Relaxed structures from a DFT study of an S vacancy near the interface of amorphous SiO2 on monolayer MoS2

They can include metastable forms and reference structures, such as a clean host or a free molecule. Learned potentials proposed many of the starting structures, and made any amorphous part.

A reaction's end (H10Mo16O86S31Si41, charge +2), relaxed in r2SCAN+rVV10:
184
Lattice="12.6898 0 0 0 10.9897 0 0 0 22.2049" pbc="T T T"
S 2.456 2.732 1.444
S 5.617 2.684 1.483
S 8.793 2.692 1.517
S 11.968 2.697 1.481
S 7.197 5.444 1.516
S 0.884 5.474 1.537
S 3.998 5.459 1.512
S 10.39 5.452 1.516
S 2.456 8.21 1.536
S 5.612 8.209 1.521
S 8.8 8.209 1.52
S 11.978 8.206 1.53
S 7.205 10.945 1.523
S 10.375 10.944 1.518
S 0.85 10.981 1.491
S 4.052 10.973 1.484
Mo 0.888 1.833 3.019
Mo 4.017 1.817 3.02
Mo 7.198 1.787 3.079
Mo 10.391 1.788 3.077
Mo 2.443 4.489 3.055
Mo 5.59 4.52 3.055
Mo 8.793 4.524 3.068
Mo 11.986 4.519 3.067
Mo 0.88 7.31 3.104
Mo 4.031 7.29 3.09
Mo 7.207 7.285 3.064
Mo 10.385 7.286 3.077
Mo 5.613 10.047 3.082
Mo 8.79 10.029 3.083
Mo 2.453 10.085 3.053
Mo 11.971 10.052 3.078
H 2.432 2.775 4.011
S 0.888 0.038 4.602
S 4.008 0.035 4.599
S 5.568 2.703 4.609
S 8.796 2.702 4.634
S 12.019 2.704 4.595
S 4.043 5.427 4.624
S 7.193 5.439 4.613
S 10.369 5.439 4.622
S 5.631 8.205 4.631
S 8.787 8.188 4.635
S 11.958 8.231 4.644
S 2.464 8.261 4.641
S 7.202 10.949 4.645
S 10.373 10.947 4.629
S 0.732 5.504 4.748
H 1.942 4.749 4.945
O 11.177 1.461 7.073
O 4.562 9.595 7.294
H 4.354 8.658 7.354
H 10.766 0.687 7.477
O 9.612 9.122 7.65
O 11.003 4.045 7.663
H 10.176 8.33 7.688
O 0.657 2.802 7.922
O 11.15 6.723 7.916
O 7.142 9.865 7.958
Si 11.714 2.642 8.056
H 12.026 7.073 8.112
Si 5.61 10.118 8.437
O 5.285 0.69 8.664
Si 10.843 5.303 8.697
Si 8.37 9.094 8.702
O 3.101 2.161 8.858
O 7.987 7.577 9.098
Si 1.552 2.352 9.228
O 9.313 5.33 9.194
O 5.505 3.158 9.445
Si 4.566 1.858 9.518
O 6.604 5.43 9.502
O 11.38 2.268 9.604
O 0.897 0.928 9.724
O 11.986 5.111 9.814
Si 8.025 6.133 9.802
O 5.453 9.268 9.789
O 8.716 9.864 10.069
Si 5.533 4.524 10.31
O 4.045 5.143 10.275
Si 12.123 1.077 10.443
O 1.307 3.454 10.403
O 11.164 10.768 10.368
O 1.633 6.05 10.454
O 3.647 7.658 10.702
Si 0.58 4.86 10.766
Si 4.498 8.956 11.049
Si 9.668 10.722 11.024
O 9.089 1.254 11.117
O 4.414 1.555 11.095
Si 3.12 6.196 11.071
O 3.451 10.164 11.273
O 8.139 6.095 11.412
O 5.867 4.377 11.893
O 12.419 1.469 11.983
O 10.575 5.981 12.019
Si 3.734 0.521 12.136
O 9.136 3.676 12.181
O 0.188 4.987 12.343
O 5.456 8.777 12.342
O 6.969 2.15 12.428
Si 8.593 2.158 12.375
Si 9.154 5.296 12.382
O 0.736 10.083 12.514
O 9.707 10.095 12.52
O 2.347 1.167 12.64
O 3.105 5.967 12.679
O 12.543 7.612 12.773
Si 0.825 0.677 12.883
Si 11.89 6.144 12.946
Si 6.055 3.309 13.093
O 4.751 0.097 13.326
Si 0.697 8.787 13.481
Si 5.777 9.84 13.536
O 7.295 10.357 13.506
O 9.075 1.341 13.711
O 4.645 2.812 13.734
O 2.22 8.246 13.709
Si 8.85 10.71 13.772
O 8.87 5.603 13.931
Si 2.77 6.755 14.058
O 0.443 0.899 14.426
O 6.883 3.904 14.363
O 11.404 6.02 14.488
O 1.586 6.042 14.935
O 4.138 6.839 14.934
O 5.544 9.104 14.943
O 0.06 9.304 14.896
Si 9.894 6.05 15.096
O 9.355 10.086 15.158
Si 4.062 2.873 15.254
O 2.851 3.909 15.309
O 9.302 7.475 15.573
Si 0.259 10.767 15.58
O 3.53 1.429 15.741
Si 4.823 7.982 15.848
Si 6.782 3.665 15.963
Si 1.796 4.872 16.043
O 5.215 3.397 16.278
O 9.919 5 16.325
Si 9.235 8.925 16.27
O 7.638 2.354 16.428
O 11.726 0.26 16.481
O 0.513 3.973 16.511
O 1.595 10.753 16.487
O 3.67 8.722 16.715
O 7.366 4.911 16.834
O 5.932 7.423 16.912
Si 2.657 0.874 16.982
O 7.856 9.18 17.112
O 10.518 8.95 17.245
O 2.388 5.534 17.416
Si 8.849 4.911 17.532
O 9.603 1.101 17.683
O 1.898 2.086 17.739
Si 11.175 0.846 17.871
Si 8.366 2.108 17.867
Si 0.612 3.075 17.883
O 3.628 0.105 18.022
Si 6.671 8.44 17.959
Si 3.852 9.493 18.127
O 11.982 2.211 18.231
O 8.964 3.537 18.381
O 9.165 6.151 18.499
O 5.436 9.347 18.556
H 6.698 0.887 18.749
O 12.677 8.482 18.723
Si 11.168 9.092 18.707
O 7.321 1.581 18.986
Si 2.083 5.285 19.002
O 11.334 10.689 19.035
O 0.948 4.109 19.093
O 2.71 8.893 19.113
H 4.031 4.263 19.348
O 7.42 7.851 19.274
Si 8.896 7.259 19.636
Si 1.324 8.206 19.617
O 1.534 6.613 19.738
O 10.119 8.336 19.715
O 3.442 4.879 19.793
O 8.84 6.585 21.119
O 1.019 8.776 21.125
H 0.749 9.699 21.141
H 8.223 5.85 21.19

A reaction's end (H10Mo16O86S31Si41, charge +2), relaxed in r2SCAN+rVV10:
184
Lattice="12.6898 0 0 0 10.9897 0 0 0 22.2049" pbc="T T T"
S 0.793 0.013 1.493
S 4.019 0.016 1.497
S 7.161 0.002 1.547
S 5.582 2.731 1.514
S 8.746 2.736 1.546
S 11.913 2.733 1.492
S 2.408 2.759 1.539
S 10.34 5.49 1.538
S 5.577 8.249 1.543
S 8.748 8.25 1.534
S 11.914 8.243 1.536
S 10.324 10.986 1.536
S 0.851 5.496 1.558
S 3.963 5.493 1.573
S 7.152 5.482 1.553
S 2.419 8.247 1.556
Mo 0.801 1.835 3.029
Mo 4.004 1.829 3.047
Mo 7.158 1.831 3.112
Mo 10.344 1.83 3.099
Mo 5.549 4.569 3.104
Mo 8.754 4.566 3.1
Mo 11.948 4.581 3.08
Mo 0.812 7.346 3.101
Mo 4.003 7.343 3.118
Mo 7.167 7.329 3.09
Mo 10.33 7.327 3.092
Mo 2.407 10.124 3.066
Mo 5.573 10.082 3.104
Mo 8.742 10.068 3.103
Mo 11.92 10.079 3.089
Mo 2.403 4.539 3.158
H 2.385 3.107 4.412
S 0.834 0.062 4.609
S 3.964 0.06 4.618
S 5.534 2.739 4.644
S 11.97 2.753 4.604
S 10.343 5.486 4.646
S 10.33 10.982 4.641
S 8.759 2.745 4.66
S 0.772 5.536 4.672
S 4.026 5.529 4.682
S 7.163 5.486 4.651
S 8.745 8.23 4.657
S 2.402 8.295 4.653
S 5.599 8.254 4.657
S 11.908 8.257 4.654
S 7.162 10.987 4.665
H 2.397 3.883 4.864
O 11.197 1.446 7.072
O 4.556 9.593 7.308
H 4.319 8.665 7.389
H 10.783 0.676 7.48
O 9.622 9.117 7.645
O 11.014 4.034 7.659
H 10.19 8.328 7.689
O 0.673 2.791 7.916
O 11.153 6.716 7.909
O 7.147 9.85 7.948
H 12.049 7.039 8.048
Si 11.729 2.634 8.051
Si 5.62 10.114 8.439
O 5.304 0.689 8.658
Si 10.855 5.295 8.691
Si 8.379 9.088 8.695
O 3.115 2.153 8.851
O 8.002 7.572 9.099
Si 1.566 2.345 9.224
O 9.325 5.323 9.19
O 5.518 3.154 9.441
Si 4.58 1.853 9.514
O 6.617 5.426 9.498
O 11.396 2.261 9.6
O 0.912 0.921 9.722
O 11.999 5.103 9.806
Si 8.039 6.127 9.8
O 5.471 9.273 9.798
O 8.722 9.869 10.057
Si 5.545 4.52 10.306
O 4.057 5.138 10.268
Si 12.136 1.07 10.439
O 1.322 3.45 10.397
O 1.645 6.046 10.447
O 11.174 10.763 10.364
O 3.664 7.653 10.689
Si 0.593 4.855 10.759
Si 4.509 8.951 11.05
Si 9.677 10.719 11.017
O 9.102 1.252 11.111
O 4.424 1.547 11.089
Si 3.133 6.193 11.062
O 3.459 10.157 11.273
O 8.151 6.087 11.41
O 5.879 4.373 11.889
O 12.431 1.464 11.979
O 10.588 5.974 12.015
Si 3.744 0.516 12.132
O 9.149 3.669 12.18
O 0.201 4.981 12.336
O 5.46 8.767 12.347
O 6.981 2.146 12.423
Si 8.605 2.152 12.371
Si 9.167 5.29 12.381
O 0.746 10.078 12.509
O 9.712 10.087 12.511
O 2.357 1.163 12.636
O 3.12 5.966 12.671
O 12.555 7.606 12.768
Si 0.836 0.672 12.879
Si 11.903 6.137 12.942
Si 6.067 3.305 13.088
O 4.762 0.093 13.321
Si 0.709 8.781 13.476
Si 5.783 9.834 13.537
O 7.303 10.347 13.507
O 9.084 1.333 13.706
O 4.657 2.808 13.728
O 2.232 8.241 13.703
Si 8.859 10.702 13.767
O 8.884 5.596 13.93
Si 2.782 6.75 14.051
O 0.452 0.893 14.423
O 6.896 3.901 14.358
O 11.417 6.013 14.484
O 1.597 6.035 14.924
O 4.148 6.833 14.93
O 5.544 9.105 14.946
O 0.071 9.297 14.891
Si 9.908 6.045 15.094
Si 4.074 2.869 15.249
O 9.369 10.079 15.151
O 2.86 3.902 15.301
O 9.315 7.47 15.57
Si 0.272 10.759 15.576
O 3.546 1.423 15.737
Si 4.829 7.975 15.848
Si 6.794 3.662 15.959
Si 1.806 4.866 16.033
O 5.226 3.396 16.272
O 9.934 4.998 16.326
Si 9.245 8.92 16.265
O 7.647 2.349 16.422
O 11.741 0.251 16.48
O 0.523 3.966 16.503
O 1.611 10.744 16.478
O 3.674 8.707 16.72
O 7.38 4.906 16.831
O 5.942 7.416 16.908
Si 2.67 0.867 16.975
O 7.865 9.175 17.104
O 10.526 8.946 17.243
O 2.397 5.529 17.405
Si 8.861 4.904 17.532
O 9.615 1.095 17.672
O 1.908 2.078 17.73
Si 11.186 0.841 17.867
Si 8.377 2.1 17.859
Si 0.623 3.069 17.875
O 3.639 0.099 18.016
Si 6.681 8.435 17.954
Si 3.86 9.486 18.127
O 11.992 2.206 18.225
O 8.975 3.528 18.376
O 9.175 6.14 18.506
O 5.446 9.341 18.552
H 6.708 0.879 18.739
O 12.687 8.479 18.718
Si 11.178 9.087 18.704
O 7.332 1.57 18.978
Si 2.096 5.28 18.991
O 11.342 10.685 19.032
O 0.962 4.103 19.084
O 2.718 8.894 19.119
H 4.045 4.261 19.335
O 7.432 7.848 19.268
Si 8.905 7.256 19.637
Si 1.332 8.2 19.614
O 1.545 6.607 19.727
O 10.131 8.33 19.713
O 3.457 4.878 19.779
O 8.842 6.594 21.125
O 1.018 8.759 21.125
H 0.748 9.682 21.147
H 8.214 5.87 21.203

A reaction's end (H10Mo16O86S31Si41, charge +2), relaxed in r2SCAN+rVV10:
184
Lattice="12.6898 0 0 0 10.9897 0 0 0 22.2049" pbc="T T T"
S 4.043 0 1.447
S 2.431 2.727 1.409
S 5.609 2.7 1.45
S 0.877 5.498 1.442
S 4.003 5.486 1.448
S 0.843 0.024 1.484
S 8.793 2.707 1.5
S 11.962 2.715 1.505
S 7.199 5.46 1.487
S 10.385 5.479 1.487
S 2.456 8.236 1.49
S 5.608 8.228 1.482
S 8.785 8.237 1.487
S 11.956 8.236 1.49
S 7.195 10.965 1.494
S 10.366 10.971 1.502
Mo 4.001 1.824 2.984
Mo 0.905 1.86 3.024
Mo 2.432 4.535 2.983
Mo 5.577 4.537 3.011
Mo 8.794 4.547 3.044
Mo 12.003 4.577 3.032
Mo 0.867 7.315 3.04
Mo 4.026 7.304 3.044
Mo 7.197 7.304 3.031
Mo 10.372 7.319 3.043
Mo 2.447 10.095 3.023
Mo 5.6 10.064 3.049
Mo 7.184 1.804 3.051
Mo 10.372 1.794 3.076
Mo 8.776 10.049 3.06
Mo 11.962 10.068 3.054
H 2.391 2.735 3.976
S 0.887 0.003 4.592
S 4.001 0.044 4.572
S 5.544 2.726 4.568
S 8.763 2.725 4.615
S 3.992 5.424 4.564
S 0.9 5.455 4.58
S 7.176 5.457 4.579
S 10.383 5.492 4.591
S 5.616 8.216 4.593
S 8.772 8.208 4.605
S 11.964 8.226 4.605
S 2.451 8.252 4.591
S 10.359 10.946 4.616
S 7.183 10.967 4.618
S 11.871 2.838 4.676
H 0.419 2.159 4.937
O 11.2 1.446 7.079
H 4.362 8.682 7.304
O 4.577 9.618 7.266
H 10.783 0.668 7.465
O 10.994 4.024 7.682
H 10.182 8.326 7.701
O 9.617 9.117 7.66
O 0.656 2.784 7.933
O 11.137 6.706 7.917
H 12.039 7.022 8.037
O 7.148 9.863 7.967
Si 11.713 2.628 8.079
Si 5.612 10.114 8.431
O 5.292 0.684 8.684
Si 10.838 5.291 8.708
Si 8.374 9.088 8.71
O 3.105 2.149 8.875
O 7.988 7.571 9.106
Si 1.556 2.34 9.241
O 9.31 5.323 9.207
Si 4.571 1.852 9.534
O 5.508 3.154 9.459
O 6.601 5.428 9.518
O 11.38 2.248 9.623
O 0.902 0.915 9.736
O 11.984 5.098 9.821
Si 8.023 6.13 9.814
O 5.431 9.239 9.764
O 8.718 9.855 10.08
Si 5.533 4.519 10.327
O 4.045 5.135 10.295
O 1.304 3.443 10.413
O 11.169 10.752 10.382
Si 12.129 1.059 10.459
O 1.631 6.038 10.467
O 3.638 7.65 10.731
Si 0.577 4.849 10.776
Si 4.499 8.948 11.045
Si 9.671 10.712 11.034
O 9.095 1.245 11.126
O 4.423 1.553 11.113
Si 3.116 6.185 11.089
O 3.46 10.163 11.273
O 8.14 6.093 11.424
O 5.871 4.369 11.91
O 12.425 1.454 11.998
O 10.576 5.979 12.028
Si 3.74 0.514 12.146
O 9.139 3.671 12.185
O 5.476 8.781 12.326
O 6.974 2.143 12.438
Si 8.599 2.152 12.382
O 0.185 4.975 12.352
Si 9.155 5.291 12.39
O 0.746 10.072 12.53
O 9.713 10.087 12.531
O 2.353 1.159 12.65
O 3.098 5.949 12.697
O 12.549 7.603 12.789
Si 0.834 0.666 12.897
Si 11.892 6.136 12.957
Si 6.059 3.299 13.107
O 4.753 0.083 13.338
Si 0.704 8.777 13.499
Si 5.787 9.83 13.533
O 7.301 10.359 13.511
O 9.084 1.338 13.719
O 2.226 8.234 13.728
O 4.649 2.802 13.751
Si 8.856 10.707 13.78
O 8.871 5.594 13.94
Si 2.772 6.741 14.075
O 0.455 0.891 14.442
O 6.89 3.888 14.379
O 11.405 6.01 14.497
O 4.143 6.823 14.947
O 5.564 9.077 14.932
O 0.066 9.297 14.913
O 1.589 6.032 14.958
Si 9.895 6.041 15.104
O 9.357 10.081 15.166
Si 4.068 2.861 15.272
O 2.865 3.907 15.337
O 9.304 7.467 15.58
Si 0.263 10.76 15.596
O 3.525 1.419 15.755
Si 4.835 7.97 15.849
Si 6.792 3.646 15.979
Si 1.804 4.865 16.068
O 5.226 3.371 16.296
O 9.922 4.989 16.331
Si 9.237 8.918 16.275
O 7.654 2.34 16.444
O 11.723 0.259 16.488
O 0.523 3.962 16.534
O 1.59 10.748 16.515
O 3.686 8.727 16.709
O 7.37 4.895 16.85
O 5.939 7.413 16.919
Si 2.659 0.867 17.002
O 7.86 9.173 17.119
O 10.521 8.944 17.248
O 2.389 5.53 17.443
Si 8.856 4.899 17.542
O 9.61 1.086 17.717
O 1.91 2.08 17.765
Si 11.184 0.834 17.887
Si 8.376 2.098 17.887
Si 0.62 3.067 17.906
O 3.634 0.096 18.036
Si 6.678 8.431 17.967
Si 3.86 9.483 18.129
O 11.992 2.198 18.25
O 8.977 3.529 18.395
O 9.172 6.144 18.504
O 5.442 9.336 18.564
O 12.683 8.457 18.71
Si 11.178 9.075 18.706
H 6.702 0.887 18.77
O 7.324 1.581 19.005
Si 2.084 5.279 19.029
O 11.357 10.67 19.042
O 0.95 4.102 19.118
O 2.718 8.869 19.105
O 7.428 7.843 19.281
H 4.027 4.25 19.383
Si 8.904 7.251 19.641
Si 1.327 8.199 19.614
O 10.131 8.325 19.719
O 3.442 4.873 19.822
O 1.537 6.608 19.768
O 8.848 6.577 21.123
O 1.009 8.806 21.105
H 0.688 9.714 21.088
H 8.212 5.86 21.202

A reaction's end (H10Mo16O86S31Si41, charge +2), relaxed in r2SCAN+rVV10:
184
Lattice="12.6898 0 0 0 10.9897 0 0 0 22.2049" pbc="T T T"
S 0.975 0.004 1.429
S 4.177 0 1.419
S 2.575 2.734 1.383
S 5.745 2.707 1.428
S 12.097 2.706 1.423
S 1.012 5.49 1.412
S 4.14 5.486 1.419
S 8.92 2.716 1.481
S 7.325 5.469 1.477
S 10.508 5.475 1.467
S 2.584 8.23 1.466
S 5.745 8.236 1.471
S 8.921 8.234 1.483
S 12.088 8.225 1.482
S 7.334 10.97 1.484
S 10.501 10.964 1.481
Mo 1.026 1.842 2.949
Mo 4.125 1.836 2.947
Mo 2.572 4.527 2.94
Mo 7.327 1.814 3.031
Mo 10.518 1.811 3.027
Mo 5.71 4.544 2.988
Mo 12.123 4.549 2.981
Mo 8.921 4.554 3.021
Mo 0.995 7.307 3.009
Mo 4.159 7.309 3.014
Mo 7.331 7.306 3.018
Mo 10.502 7.301 3.026
Mo 2.576 10.091 2.986
Mo 5.73 10.067 3.028
Mo 8.911 10.055 3.043
Mo 12.104 10.06 3.024
S 1.03 0.056 4.531
S 4.114 0.065 4.524
S 5.665 2.73 4.532
S 12.181 2.74 4.517
S 1.03 5.412 4.524
S 4.115 5.421 4.525
S 8.929 2.731 4.574
S 7.307 5.457 4.561
S 10.528 5.457 4.563
S 2.577 8.249 4.554
S 5.739 8.224 4.564
S 8.912 8.206 4.582
S 12.103 8.214 4.567
S 7.317 10.976 4.584
S 10.515 10.969 4.565
H 3.099 2.917 6.104
H 2.4 2.923 6.364
O 11.147 1.49 7.049
O 4.536 9.666 7.214
H 4.213 8.765 7.293
H 10.748 0.701 7.434
O 10.965 4.049 7.691
H 10.133 8.339 7.734
O 9.556 9.121 7.676
O 0.617 2.794 7.978
O 11.106 6.728 7.978
O 7.086 9.861 7.973
Si 11.672 2.642 8.073
H 12.004 7.045 8.123
Si 5.546 10.115 8.422
O 5.249 0.68 8.73
Si 10.796 5.297 8.736
Si 8.31 9.091 8.723
O 3.048 2.126 8.942
O 7.934 7.573 9.122
O 9.262 5.326 9.22
Si 1.497 2.326 9.288
O 5.446 3.162 9.478
O 6.554 5.426 9.533
Si 4.526 1.85 9.577
O 11.315 2.234 9.609
O 5.315 9.189 9.712
O 0.833 0.898 9.756
Si 7.975 6.13 9.827
O 11.923 5.077 9.864
O 8.637 9.866 10.094
Si 5.48 4.528 10.345
O 3.998 5.16 10.314
O 11.095 10.742 10.388
Si 12.054 1.051 10.461
O 1.242 3.421 10.468
O 1.57 6.018 10.498
Si 0.517 4.831 10.816
O 3.538 7.665 10.788
Si 4.43 8.956 11.037
Si 9.601 10.713 11.046
O 9.038 1.251 11.144
Si 3.052 6.184 11.121
O 4.402 1.568 11.161
O 3.414 10.19 11.264
O 8.091 6.095 11.438
O 5.816 4.374 11.928
O 12.35 1.441 12.004
O 10.525 5.991 12.053
Si 3.687 0.523 12.167
O 9.095 3.677 12.205
O 5.444 8.813 12.293
Si 8.552 2.159 12.404
O 0.125 4.968 12.393
Si 9.105 5.298 12.408
O 6.928 2.154 12.467
O 0.701 10.069 12.542
O 9.646 10.086 12.542
O 2.29 1.168 12.648
O 3.038 5.935 12.728
O 12.505 7.601 12.81
Si 0.773 0.667 12.899
Si 11.839 6.139 12.985
Si 6.005 3.307 13.127
O 4.676 0.069 13.37
Si 0.659 8.778 13.515
Si 5.735 9.832 13.531
O 7.241 10.384 13.526
O 9.041 1.342 13.737
O 2.18 8.233 13.749
O 4.597 2.803 13.77
Si 8.8 10.713 13.795
O 8.814 5.6 13.957
Si 2.716 6.737 14.101
O 0.402 0.894 14.446
O 6.828 3.905 14.4
O 11.347 6.021 14.525
O 5.53 9.043 14.912
O 0.017 9.302 14.926
O 1.529 6.04 14.986
O 4.087 6.812 14.974
Si 9.836 6.045 15.124
O 9.301 10.079 15.178
Si 4.009 2.868 15.289
O 2.801 3.909 15.345
O 9.241 7.467 15.607
Si 0.209 10.768 15.604
O 3.469 1.426 15.774
Si 4.791 7.967 15.855
Si 6.728 3.659 15.999
Si 1.747 4.866 16.086
O 5.162 3.385 16.316
O 9.86 4.988 16.348
Si 9.184 8.922 16.292
O 11.668 0.268 16.494
O 7.588 2.349 16.462
O 1.533 10.757 16.528
O 0.463 3.967 16.552
O 3.651 8.751 16.703
O 7.309 4.904 16.874
O 5.889 7.419 16.936
Si 2.601 0.874 17.018
O 7.809 9.183 17.139
O 10.472 8.948 17.262
O 2.341 5.52 17.463
Si 8.796 4.902 17.561
O 9.551 1.093 17.718
O 1.85 2.085 17.784
Si 11.125 0.842 17.893
Si 8.316 2.102 17.9
Si 0.56 3.07 17.923
Si 6.627 8.438 17.984
O 3.577 0.103 18.053
Si 3.813 9.492 18.132
O 11.929 2.205 18.262
O 8.915 3.532 18.414
O 9.12 6.145 18.523
O 5.392 9.345 18.578
O 12.631 8.466 18.736
Si 11.127 9.086 18.722
H 6.646 0.884 18.782
O 7.27 1.576 19.021
Si 2.029 5.274 19.048
O 11.299 10.681 19.05
O 0.89 4.103 19.137
O 2.669 8.865 19.098
O 7.378 7.849 19.298
H 3.965 4.239 19.419
Si 1.283 8.198 19.624
Si 8.855 7.258 19.654
O 10.076 8.336 19.733
O 3.381 4.87 19.85
O 1.48 6.607 19.777
O 8.807 6.579 21.136
O 0.998 8.8 21.123
H 0.812 9.745 21.134
H 8.229 5.812 21.19

A reaction's end (H10Mo16O86S31Si41, charge +2), relaxed in HSE06+D3(BJ):
184
Lattice="12.6898 0 0 0 10.9897 0 0 0 22.2049" pbc="T T T"
S 0.848 0.02 1.508
S 4.052 0.013 1.503
S 5.612 2.707 1.502
S 8.791 2.717 1.528
S 11.971 2.718 1.496
S 2.455 2.756 1.474
S 3.994 5.483 1.533
S 7.194 5.467 1.53
S 10.39 5.475 1.526
S 5.611 8.235 1.533
S 8.799 8.234 1.53
S 11.978 8.23 1.54
S 7.203 10.97 1.534
S 10.374 10.968 1.528
S 0.888 5.497 1.553
S 2.458 8.238 1.552
Mo 4.019 1.841 3.026
Mo 0.883 1.857 3.022
Mo 2.452 10.111 3.05
Mo 7.198 1.812 3.073
Mo 10.389 1.812 3.068
Mo 2.441 4.516 3.063
Mo 5.589 4.547 3.053
Mo 8.793 4.549 3.06
Mo 11.984 4.545 3.059
Mo 0.877 7.336 3.096
Mo 4.032 7.317 3.085
Mo 7.207 7.311 3.056
Mo 10.384 7.311 3.066
Mo 5.613 10.072 3.075
Mo 8.789 10.054 3.073
Mo 11.968 10.075 3.068
H 2.423 2.814 4.018
S 0.883 0.056 4.579
S 4.01 0.054 4.577
S 5.576 2.729 4.589
S 8.796 2.727 4.606
S 12.009 2.73 4.57
S 4.047 5.458 4.604
S 7.196 5.467 4.587
S 10.368 5.465 4.592
S 5.635 8.23 4.604
S 8.788 8.214 4.604
S 2.462 8.286 4.614
S 11.955 8.255 4.614
S 7.205 10.973 4.617
S 10.371 10.97 4.6
S 0.726 5.533 4.716
H 1.945 4.789 4.921
O 11.149 1.487 7.052
O 4.554 9.632 7.236
H 4.259 8.726 7.336
H 10.737 0.717 7.449
O 9.566 9.073 7.642
O 11 4.055 7.669
H 10.14 8.293 7.697
O 0.644 2.793 7.907
O 11.166 6.729 7.907
Si 11.702 2.647 8.046
O 7.114 9.853 7.958
H 12.035 7.079 8.11
Si 5.58 10.119 8.41
O 5.274 0.688 8.676
Si 10.848 5.317 8.693
Si 8.339 9.083 8.703
O 3.085 2.151 8.855
O 7.95 7.581 9.143
Si 1.534 2.343 9.212
O 9.322 5.361 9.19
Si 4.545 1.853 9.521
O 5.48 3.154 9.454
O 6.624 5.394 9.514
O 11.375 2.256 9.589
O 0.881 0.918 9.699
O 5.372 9.232 9.726
O 11.988 5.125 9.809
Si 8.025 6.128 9.818
O 8.701 9.886 10.044
Si 5.536 4.513 10.324
O 4.067 5.166 10.286
Si 12.115 1.067 10.428
O 1.285 3.443 10.384
O 11.146 10.769 10.366
O 1.644 6.026 10.45
Si 0.577 4.853 10.757
O 3.618 7.658 10.761
Si 4.485 8.958 11.036
Si 9.649 10.725 11.013
O 9.077 1.256 11.121
O 4.39 1.551 11.095
Si 3.118 6.184 11.089
O 3.445 10.164 11.273
O 8.142 6.071 11.425
O 5.859 4.359 11.905
O 12.427 1.446 11.965
O 10.573 5.971 12.022
Si 3.724 0.515 12.137
O 9.152 3.665 12.202
O 0.184 4.983 12.33
O 5.496 8.815 12.288
Si 8.602 2.152 12.389
Si 9.16 5.283 12.395
O 6.982 2.159 12.462
O 0.742 10.062 12.521
O 9.675 10.081 12.5
O 2.339 1.147 12.654
O 3.086 5.931 12.691
O 12.526 7.605 12.777
Si 0.818 0.657 12.877
Si 11.888 6.133 12.941
Si 6.063 3.314 13.118
O 4.747 0.093 13.318
Si 0.692 8.768 13.486
Si 5.778 9.843 13.517
O 7.29 10.366 13.535
O 9.092 1.325 13.71
O 2.2 8.203 13.719
O 4.665 2.811 13.769
Si 8.85 10.699 13.768
O 8.884 5.595 13.942
Si 2.757 6.719 14.067
O 0.411 0.885 14.411
O 6.885 3.925 14.381
O 11.413 5.998 14.482
O 4.131 6.814 14.925
O 5.519 9.076 14.898
O 0.066 9.294 14.898
O 1.592 6.001 14.957
Si 9.912 6.041 15.099
O 9.371 10.067 15.142
Si 4.091 2.871 15.289
O 2.862 3.879 15.343
O 9.332 7.469 15.569
Si 0.277 10.756 15.57
O 3.594 1.425 15.791
Si 4.821 7.963 15.821
Si 6.8 3.678 15.979
Si 1.805 4.841 16.067
O 5.237 3.42 16.303
O 9.941 5.006 16.337
Si 9.244 8.916 16.26
O 7.647 2.36 16.43
O 1.639 10.748 16.428
O 11.774 0.236 16.511
O 0.53 3.938 16.541
O 3.678 8.697 16.701
O 7.396 4.91 16.855
O 5.939 7.409 16.873
Si 2.682 0.848 16.987
O 7.854 9.164 17.081
O 10.507 8.947 17.256
O 2.39 5.507 17.437
Si 8.88 4.898 17.547
O 9.629 1.1 17.647
O 1.903 2.038 17.753
Si 11.19 0.83 17.88
Si 8.392 2.097 17.854
Si 0.632 3.039 17.907
Si 6.676 8.417 17.926
O 3.62 0.057 18.037
Si 3.853 9.449 18.119
O 11.999 2.185 18.257
O 8.994 3.517 18.375
O 9.198 6.113 18.539
O 5.438 9.305 18.54
H 6.731 0.873 18.738
O 12.669 8.481 18.738
Si 11.16 9.082 18.715
O 7.362 1.554 18.978
Si 2.084 5.267 19.019
O 11.314 10.677 19.047
O 0.981 4.066 19.118
O 2.712 8.836 19.094
O 7.431 7.821 19.23
H 4.068 4.326 19.36
Si 8.897 7.245 19.64
Si 1.32 8.181 19.616
O 1.497 6.586 19.735
O 10.117 8.32 19.719
O 3.45 4.9 19.815
O 8.801 6.612 21.134
O 1.048 8.762 21.121
H 0.828 9.695 21.143
H 8.129 5.935 21.231
